Relaxed structures from a DFT study of the aqueous cleavage of the Si-F bond of Si(SiH3)3-F (a cluster model of silicon after a halogen's etch) by NH3; 3 further explicit waters

They can include metastable forms and fragments. Learned potentials proposed many of the starting structures.

The reactants' complex (1 F, 18 H, 1 N, 3 O and 4 Si atoms, singlet), relaxed in B3LYP-D4 in a continuum of water:
27
pbc="F F F"
Si -1.319 -1.98 -1.996
Si 0.573 -0.585 -2.049
Si 2.009 -0.87 -0.204
Si 0.146 1.65 -2.636
F 1.478 -1.174 -3.333
N 0.184 2.166 1.575
O 0.568 -0.141 3.723
O -1.298 -1.373 2.077
O -0.922 0.355 -0.027
H -2.576 -1.188 -2.037
H -1.329 -2.813 -0.764
H -1.312 -2.897 -3.169
H 2.318 0.422 0.459
H 1.421 -1.79 0.802
H 3.291 -1.463 -0.677
H 0.727 1.949 -3.975
H -1.315 1.917 -2.701
H 0.752 2.586 -1.655
H 1.045 2.574 1.206
H -0.516 1.105 0.55
H 0.432 1.627 2.412
H 0.15 -0.022 4.588
H -0.106 -0.616 3.181
H -1.198 -0.811 1.269
H -1 -2.253 1.804
H -1.792 0.683 -0.3
H -0.411 2.941 1.875

The products' complex (1 F, 18 H, 1 N, 3 O and 4 Si atoms, singlet), relaxed in B3LYP-D4 in a continuum of water:
27
pbc="F F F"
Si 1.476 2.427 -1.122
Si 0.873 0.168 -0.902
Si 2.314 -1.243 -2.106
Si -1.369 -0.219 -1.485
F -0.788 0.901 2.282
N 1.047 -0.278 0.879
O -2.188 -1.282 2.16
O -2.092 2.95 1.335
O -0.119 -2.838 1.283
H 1.353 2.788 -2.557
H 2.882 2.621 -0.682
H 0.581 3.289 -0.312
H 2.191 -0.91 -3.547
H 1.933 -2.662 -1.89
H 3.719 -1.038 -1.668
H -1.728 -1.639 -1.248
H -1.495 0.084 -2.934
H -2.281 0.664 -0.718
H 1.994 -0.128 1.248
H 0.799 -1.282 1.036
H -0.933 -2.369 1.602
H -2.511 -1.498 3.047
H -1.695 -0.418 2.259
H -2.363 2.695 0.442
H 0.358 0.274 1.491
H -0.367 -3.216 0.426
H -1.591 2.161 1.678

An intermediate (1 F, 18 H, 1 N, 3 O and 4 Si atoms, singlet), relaxed in B3LYP-D4 in a continuum of water:
27
pbc="F F F"
Si -1.841 -2.179 -1.509
Si -0.105 -0.593 -1.465
Si -0.163 1.234 -2.945
Si 1.893 -1.08 -0.327
F 0.642 -1.562 -2.863
N 0.659 2.243 1.331
O 0.621 0.766 3.75
O -0.801 -1.062 2.295
O -0.782 0.343 -0.009
H -2.408 -2.34 -2.88
H -2.984 -1.862 -0.603
H -1.34 -3.527 -1.106
H -0.845 2.443 -2.395
H 1.218 1.658 -3.32
H -0.854 0.892 -4.223
H 3.074 -0.67 -1.141
H 2.045 -0.426 1.005
H 2.029 -2.548 -0.102
H 1.587 2.392 0.921
H 0.099 1.57 0.732
H 0.755 1.814 2.28
H 0.11 0.04 3.308
H 1.466 0.364 4.001
H -1.719 -1.198 2.576
H -0.86 -0.559 1.437
H -1.672 0.703 -0.149
H 0.176 3.144 1.4

An intermediate (1 F, 18 H, 1 N, 3 O and 4 Si atoms, singlet), relaxed in B3LYP-D4 in a continuum of water:
27
pbc="F F F"
Si 1.153 0.575 1.552
Si 0.906 -0.559 -0.491
Si 0.346 -2.84 -0.523
Si 1.034 0.644 -2.504
F -0.911 -0.178 -0.439
N 2.958 -0.999 -0.558
O -2.051 2.307 -0.288
O -3.172 1.885 2.194
O -2.714 -0.843 1.613
H 0.659 1.971 1.416
H 0.347 -0.089 2.61
H 2.568 0.628 2.013
H -0.506 -3.133 -1.707
H -0.438 -3.186 0.693
H 1.536 -3.733 -0.576
H 2.402 0.655 -3.09
H 0.617 2.055 -2.276
H 0.105 0.057 -3.507
H 3.219 -1.528 -1.397
H 3.265 -1.561 0.243
H 3.543 -0.156 -0.558
H -1.317 2.94 -0.277
H -1.62 1.432 -0.396
H -2.802 2.139 1.313
H -4.104 2.15 2.161
H -2.943 0.07 1.895
H -2.078 -0.703 0.886
